Relaxed structures: MgAg4As2

In MgAg4As2, every Mg atom was replaced by Cd or Hg. Each began in the structure of MgAg4As2, and the atoms and the lattice relaxed within its symmetry.

MgAg4As2 (R-3m), unstable to distortion according to a learned potential, relaxed in PBEsol (VASP):
{"group": "R-3m", "cell": {"a": 4.562, "c": 20.628}, "sites": [["Ag", "6c", 0, 0, 0.143], ["Ag", "6c", 0, 0, 0.4256], ["As", "6c", 0, 0, 0.2728], ["Mg", "3a", 0, 0, 0]]}

HgAg4As2 (R-3m), unstable to distortion according to a learned potential, relaxed in PBEsol (VASP):
{"group": "R-3m", "cell": {"a": 4.678, "c": 20.146}, "sites": [["Ag", "6c", 0, 0, 0.1424], ["Ag", "6c", 0, 0, 0.4285], ["As", "6c", 0, 0, 0.2726], ["Hg", "3a", 0, 0, 0]]}

CdAg4As2 (R-3m), held on the lattice of MgAg4As2, relaxed in r2SCAN (VASP):
{"group": "R-3m", "cell": {"a": 4.58, "c": 21.323}, "sites": [["Ag", "6c", 0, 0, 0.1432], ["Ag", "6c", 0, 0, 0.4277], ["As", "6c", 0, 0, 0.2692], ["Cd", "3a", 0, 0, 0]]}

CdAg4As2 (R-3m), held on the lattice of MgAg4As2, relaxed in PBEsol (VASP):
{"group": "R-3m", "cell": {"a": 4.562, "c": 20.628}, "sites": [["Ag", "6c", 0, 0, 0.1429], ["Ag", "6c", 0, 0, 0.428], ["As", "6c", 0, 0, 0.272], ["Cd", "3a", 0, 0, 0]]}
